Relaxed structures from a DFT study of AlCl3F adsorbed on Al-terminated Al3Ti(110)

They can include metastable forms and reference structures, such as a clean host or a free molecule. Learned potentials proposed many of the starting structures, and made any amorphous part.

A slab (Al67Cl3FTi18), relaxed in rev-vdW-DF2 with the first 48 atoms held:
89
Lattice="10.842 0 0 -2.7105 12.9145 0 0 0 27.5" pbc="T T F"
Al 1.355 2.152 6
Al 4.066 2.152 6
Al 6.776 2.152 6
Al 9.487 2.152 6
Al -1.355 6.457 6
Al 1.355 6.457 6
Al 4.066 6.457 6
Al 6.776 6.457 6
Al -1.355 10.762 6
Al 1.355 10.762 6
Al 4.066 10.762 6
Al 6.776 10.762 6
Al 0 0 7.355
Ti 2.711 0 7.355
Al 5.421 0 7.355
Ti 8.132 0 7.355
Ti 0 4.305 7.355
Al 2.71 4.305 7.355
Ti 5.421 4.305 7.355
Al 8.132 4.305 7.355
Al 0 8.61 7.355
Ti 2.711 8.61 7.355
Al 5.421 8.61 7.355
Ti 8.131 8.61 7.355
Al 1.355 2.152 8.71
Al 4.066 2.152 8.71
Al 6.776 2.152 8.71
Al 9.487 2.152 8.71
Al -1.355 6.457 8.71
Al 1.355 6.457 8.71
Al 4.066 6.457 8.71
Al 6.776 6.457 8.71
Al -1.355 10.762 8.71
Al 1.355 10.762 8.71
Al 4.066 10.762 8.71
Al 6.776 10.762 8.71
Ti 0 0 10.066
Al 2.711 0 10.066
Ti 5.421 0 10.066
Al 8.132 0 10.066
Al 0 4.305 10.066
Ti 2.71 4.305 10.066
Al 5.421 4.305 10.066
Ti 8.132 4.305 10.066
Ti 0 8.61 10.066
Al 2.711 8.61 10.066
Ti 5.421 8.61 10.066
Al 8.131 8.61 10.066
Al 6.78 2.147 11.412
Al 1.357 2.154 11.408
Al 4.066 2.153 11.409
Al 9.487 2.151 11.413
Al 1.355 6.462 11.402
Al 4.066 6.465 11.409
Al 6.777 6.454 11.377
Al 9.485 6.452 11.382
Al -1.349 10.754 11.398
Al 1.347 10.753 11.375
Al 4.057 10.761 11.423
Al 6.778 10.763 11.401
Ti 2.71 0.019 12.74
Ti 0.001 4.324 12.789
Ti 5.433 4.308 12.78
Ti 2.708 8.601 12.77
Ti 8.12 8.598 12.757
Ti 5.427 12.902 12.788
Al -0.02 8.606 12.87
Al 5.419 8.599 12.937
Al 0.012 0.008 12.989
Al 2.712 4.345 13.023
Al 8.14 4.273 12.953
Al 2.707 12.887 13.015
Al 6.826 6.438 14.006
Al 9.469 6.457 14.021
Al 1.375 10.708 14.031
Al 6.776 10.754 14.041
Al 6.779 2.144 14.069
Al 1.362 2.159 14.064
Al 4.07 2.157 14.062
Al 9.491 2.15 14.072
Al 4.15 6.401 14.122
Al 1.309 6.493 14.118
Al -1.412 10.725 14.092
Al 4.095 10.755 14.151
Al 2.917 8.434 15.442
F 4.12 7.099 15.88
Cl 0.005 10.831 15.992
Cl 1.256 7.359 16.54
Cl 3.791 10.123 16.646

A slab (Al67Cl3FTi18), relaxed in rev-vdW-DF2 with the first 48 atoms held:
89
Lattice="10.842 0 0 -2.7105 12.9145 0 0 0 27.5" pbc="T T F"
Al 1.355 2.152 6
Al 4.066 2.152 6
Al 6.776 2.152 6
Al 9.487 2.152 6
Al -1.355 6.457 6
Al 1.355 6.457 6
Al 4.066 6.457 6
Al 6.776 6.457 6
Al -1.355 10.762 6
Al 1.355 10.762 6
Al 4.066 10.762 6
Al 6.776 10.762 6
Al 0 0 7.355
Ti 2.711 0 7.355
Al 5.421 0 7.355
Ti 8.132 0 7.355
Ti 0 4.305 7.355
Al 2.71 4.305 7.355
Ti 5.421 4.305 7.355
Al 8.132 4.305 7.355
Al 0 8.61 7.355
Ti 2.711 8.61 7.355
Al 5.421 8.61 7.355
Ti 8.131 8.61 7.355
Al 1.355 2.152 8.71
Al 4.066 2.152 8.71
Al 6.776 2.152 8.71
Al 9.487 2.152 8.71
Al -1.355 6.457 8.71
Al 1.355 6.457 8.71
Al 4.066 6.457 8.71
Al 6.776 6.457 8.71
Al -1.355 10.762 8.71
Al 1.355 10.762 8.71
Al 4.066 10.762 8.71
Al 6.776 10.762 8.71
Ti 0 0 10.066
Al 2.711 0 10.066
Ti 5.421 0 10.066
Al 8.132 0 10.066
Al 0 4.305 10.066
Ti 2.71 4.305 10.066
Al 5.421 4.305 10.066
Ti 8.132 4.305 10.066
Ti 0 8.61 10.066
Al 2.711 8.61 10.066
Ti 5.421 8.61 10.066
Al 8.131 8.61 10.066
Al 1.359 2.155 11.384
Al 4.062 2.153 11.382
Al 6.772 2.15 11.408
Al 9.491 2.151 11.401
Al -1.356 6.455 11.411
Al 1.353 6.46 11.41
Al 4.067 6.46 11.41
Al 6.776 6.455 11.413
Al -1.353 10.761 11.409
Al 1.355 10.761 11.409
Al 4.066 10.764 11.409
Al 6.777 10.764 11.405
Ti 2.71 0 12.765
Ti 8.134 0.012 12.755
Ti 0.002 4.296 12.771
Ti 5.414 4.294 12.77
Ti 2.711 8.617 12.789
Ti 8.132 8.607 12.785
Al 2.707 4.327 12.948
Al -0.002 0.011 12.967
Al 5.427 0.017 12.969
Al 8.129 4.25 13.019
Al 0 8.608 12.97
Al 5.421 8.614 12.987
Al 1.369 2.163 14.016
Al 4.037 2.169 14.011
Al 9.507 2.12 14.141
Al 6.772 6.443 14.066
Al 9.487 6.444 14.063
Al 1.351 6.452 14.067
Al 4.069 6.452 14.066
Al -1.355 10.764 14.065
Al 1.356 10.767 14.064
Al 4.075 10.793 14.074
Al 6.774 10.778 14.057
Al 6.748 2.136 14.161
F 6.679 2.031 16.064
Cl 9.661 1.983 16.666
Cl 4.732 12.145 17.263
Al 7.658 1.341 17.366
Cl 7.153 2.289 19.164

A slab (Al67Cl3FTi18), relaxed in rev-vdW-DF2 with the first 48 atoms held:
89
Lattice="10.842 0 0 -2.7105 12.9145 0 0 0 27.5" pbc="T T F"
Al 1.355 2.152 6
Al 4.066 2.152 6
Al 6.776 2.152 6
Al 9.487 2.152 6
Al -1.355 6.457 6
Al 1.355 6.457 6
Al 4.066 6.457 6
Al 6.776 6.457 6
Al -1.355 10.762 6
Al 1.355 10.762 6
Al 4.066 10.762 6
Al 6.776 10.762 6
Al 0 0 7.355
Ti 2.711 0 7.355
Al 5.421 0 7.355
Ti 8.132 0 7.355
Ti 0 4.305 7.355
Al 2.71 4.305 7.355
Ti 5.421 4.305 7.355
Al 8.132 4.305 7.355
Al 0 8.61 7.355
Ti 2.711 8.61 7.355
Al 5.421 8.61 7.355
Ti 8.131 8.61 7.355
Al 1.355 2.152 8.71
Al 4.066 2.152 8.71
Al 6.776 2.152 8.71
Al 9.487 2.152 8.71
Al -1.355 6.457 8.71
Al 1.355 6.457 8.71
Al 4.066 6.457 8.71
Al 6.776 6.457 8.71
Al -1.355 10.762 8.71
Al 1.355 10.762 8.71
Al 4.066 10.762 8.71
Al 6.776 10.762 8.71
Ti 0 0 10.066
Al 2.711 0 10.066
Ti 5.421 0 10.066
Al 8.132 0 10.066
Al 0 4.305 10.066
Ti 2.71 4.305 10.066
Al 5.421 4.305 10.066
Ti 8.132 4.305 10.066
Ti 0 8.61 10.066
Al 2.711 8.61 10.066
Ti 5.421 8.61 10.066
Al 8.131 8.61 10.066
Al 9.486 2.15 11.414
Al 1.356 2.154 11.409
Al 4.065 2.155 11.41
Al 6.777 2.151 11.413
Al 1.359 6.455 11.41
Al 4.067 6.46 11.405
Al 6.777 6.46 11.408
Al 9.485 6.455 11.409
Al -1.352 10.762 11.382
Al 1.353 10.762 11.381
Al 4.063 10.764 11.4
Al 6.78 10.763 11.41
Ti 2.711 0.002 12.768
Ti 0.001 4.303 12.786
Ti 5.422 4.319 12.79
Ti 2.706 8.615 12.761
Ti 8.142 8.617 12.757
Ti 5.421 12.899 12.775
Al 0.003 8.589 12.945
Al 2.711 4.31 12.97
Al 8.132 4.308 12.981
Al 5.424 8.659 12.993
Al 2.714 12.907 12.981
Al 8.128 12.897 12.987
Al -1.329 10.745 14.01
Al 1.339 10.75 14.011
Al 6.781 2.145 14.068
Al 9.48 2.14 14.068
Al 1.356 2.152 14.063
Al 4.069 2.158 14.066
Al -1.358 6.468 14.066
Al 1.359 6.467 14.067
Al 4.062 6.477 14.06
Al 6.783 6.489 14.073
Al 4.038 10.777 14.136
Al 6.803 10.763 14.165
F 6.842 10.622 16.07
Cl 3.872 10.768 16.678
Cl 5.831 7.834 17.119
Al 5.816 9.951 17.343
Cl 6.409 10.74 19.189

A slab (Al67Cl3FTi18), relaxed in rev-vdW-DF2 with the first 48 atoms held:
89
Lattice="10.842 0 0 -2.7105 12.9145 0 0 0 27.5" pbc="T T F"
Al 1.355 2.152 6
Al 4.066 2.152 6
Al 6.776 2.152 6
Al 9.487 2.152 6
Al -1.355 6.457 6
Al 1.355 6.457 6
Al 4.066 6.457 6
Al 6.776 6.457 6
Al -1.355 10.762 6
Al 1.355 10.762 6
Al 4.066 10.762 6
Al 6.776 10.762 6
Al 0 0 7.355
Ti 2.711 0 7.355
Al 5.421 0 7.355
Ti 8.132 0 7.355
Ti 0 4.305 7.355
Al 2.71 4.305 7.355
Ti 5.421 4.305 7.355
Al 8.132 4.305 7.355
Al 0 8.61 7.355
Ti 2.711 8.61 7.355
Al 5.421 8.61 7.355
Ti 8.131 8.61 7.355
Al 1.355 2.152 8.71
Al 4.066 2.152 8.71
Al 6.776 2.152 8.71
Al 9.487 2.152 8.71
Al -1.355 6.457 8.71
Al 1.355 6.457 8.71
Al 4.066 6.457 8.71
Al 6.776 6.457 8.71
Al -1.355 10.762 8.71
Al 1.355 10.762 8.71
Al 4.066 10.762 8.71
Al 6.776 10.762 8.71
Ti 0 0 10.066
Al 2.711 0 10.066
Ti 5.421 0 10.066
Al 8.132 0 10.066
Al 0 4.305 10.066
Ti 2.71 4.305 10.066
Al 5.421 4.305 10.066
Ti 8.132 4.305 10.066
Ti 0 8.61 10.066
Al 2.711 8.61 10.066
Ti 5.421 8.61 10.066
Al 8.131 8.61 10.066
Al 1.353 2.152 11.381
Al 4.063 2.154 11.4
Al 6.78 2.153 11.41
Al 9.49 2.152 11.382
Al -1.355 6.458 11.409
Al 1.354 6.46 11.41
Al 4.067 6.456 11.413
Al 6.775 6.455 11.414
Al -1.352 10.76 11.41
Al 1.356 10.765 11.405
Al 4.067 10.765 11.408
Al 6.774 10.759 11.409
Ti 2.706 0.006 12.761
Ti 8.142 0.007 12.757
Ti 0.001 4.307 12.768
Ti 5.421 4.289 12.774
Ti 2.711 8.623 12.79
Ti 8.132 8.608 12.786
Al -2.707 12.894 12.945
Al 5.424 0.05 12.994
Al 2.714 4.297 12.981
Al 8.128 4.288 12.986
Al 0.001 8.615 12.97
Al 5.421 8.612 12.981
Al 1.339 2.14 14.011
Al 9.513 2.136 14.011
Al 4.038 2.167 14.136
Al 4.071 6.45 14.068
Al 6.77 6.444 14.068
Al -1.354 6.457 14.063
Al 1.359 6.463 14.066
Al -1.352 10.772 14.067
Al 1.352 10.782 14.061
Al 4.072 10.793 14.073
Al 6.774 10.773 14.066
Al 6.803 2.154 14.165
F 6.841 2.019 16.07
Cl 3.871 2.163 16.677
Cl 3.119 12.146 17.123
Al 5.815 1.349 17.344
Cl 6.405 2.142 19.19

A slab (Al67Cl3FTi18), relaxed in rev-vdW-DF2 with the first 48 atoms held:
89
Lattice="10.842 0 0 -2.7105 12.9145 0 0 0 27.5" pbc="T T F"
Al 1.355 2.152 6
Al 4.066 2.152 6
Al 6.776 2.152 6
Al 9.487 2.152 6
Al -1.355 6.457 6
Al 1.355 6.457 6
Al 4.066 6.457 6
Al 6.776 6.457 6
Al -1.355 10.762 6
Al 1.355 10.762 6
Al 4.066 10.762 6
Al 6.776 10.762 6
Al 0 0 7.355
Ti 2.711 0 7.355
Al 5.421 0 7.355
Ti 8.132 0 7.355
Ti 0 4.305 7.355
Al 2.71 4.305 7.355
Ti 5.421 4.305 7.355
Al 8.132 4.305 7.355
Al 0 8.61 7.355
Ti 2.711 8.61 7.355
Al 5.421 8.61 7.355
Ti 8.131 8.61 7.355
Al 1.355 2.152 8.71
Al 4.066 2.152 8.71
Al 6.776 2.152 8.71
Al 9.487 2.152 8.71
Al -1.355 6.457 8.71
Al 1.355 6.457 8.71
Al 4.066 6.457 8.71
Al 6.776 6.457 8.71
Al -1.355 10.762 8.71
Al 1.355 10.762 8.71
Al 4.066 10.762 8.71
Al 6.776 10.762 8.71
Ti 0 0 10.066
Al 2.711 0 10.066
Ti 5.421 0 10.066
Al 8.132 0 10.066
Al 0 4.305 10.066
Ti 2.71 4.305 10.066
Al 5.421 4.305 10.066
Ti 8.132 4.305 10.066
Ti 0 8.61 10.066
Al 2.711 8.61 10.066
Ti 5.421 8.61 10.066
Al 8.131 8.61 10.066
Al 1.355 2.151 11.382
Al 4.066 2.162 11.416
Al 6.776 2.158 11.407
Al 9.489 2.151 11.376
Al 4.067 6.449 11.411
Al 6.776 6.448 11.416
Al -1.353 6.457 11.372
Al 1.354 6.458 11.374
Al -1.355 10.763 11.412
Al 1.359 10.77 11.413
Al 4.065 10.761 11.413
Al 6.774 10.754 11.411
Ti 2.703 0.019 12.79
Ti 8.137 0.01 12.779
Ti 0 4.306 12.751
Ti 5.427 4.306 12.771
Ti 2.706 8.597 12.784
Ti 8.141 8.594 12.778
Al 2.702 4.303 12.9
Al 8.142 4.311 12.918
Al 5.42 0.063 13.032
Al 5.423 8.547 13.041
Al 0.004 8.643 12.958
Al 8.128 12.886 12.959
Al 1.315 2.143 14.015
Al 9.508 2.146 14.009
Al -1.324 6.468 14.003
Al 1.33 6.463 14.007
Al 3.999 2.181 14.148
Al 6.821 2.18 14.141
Al -1.357 10.763 14.072
Al 1.361 10.77 14.068
Al 4.067 10.763 14.063
Al 6.774 10.751 14.064
Al 4.024 6.409 14.152
Al 6.815 6.424 14.16
Al 5.355 4.233 15.543
F 4.07 2.871 15.874
Cl 7.012 5.93 16.414
Cl 6.83 2.631 16.497
Cl 3.821 5.747 16.482
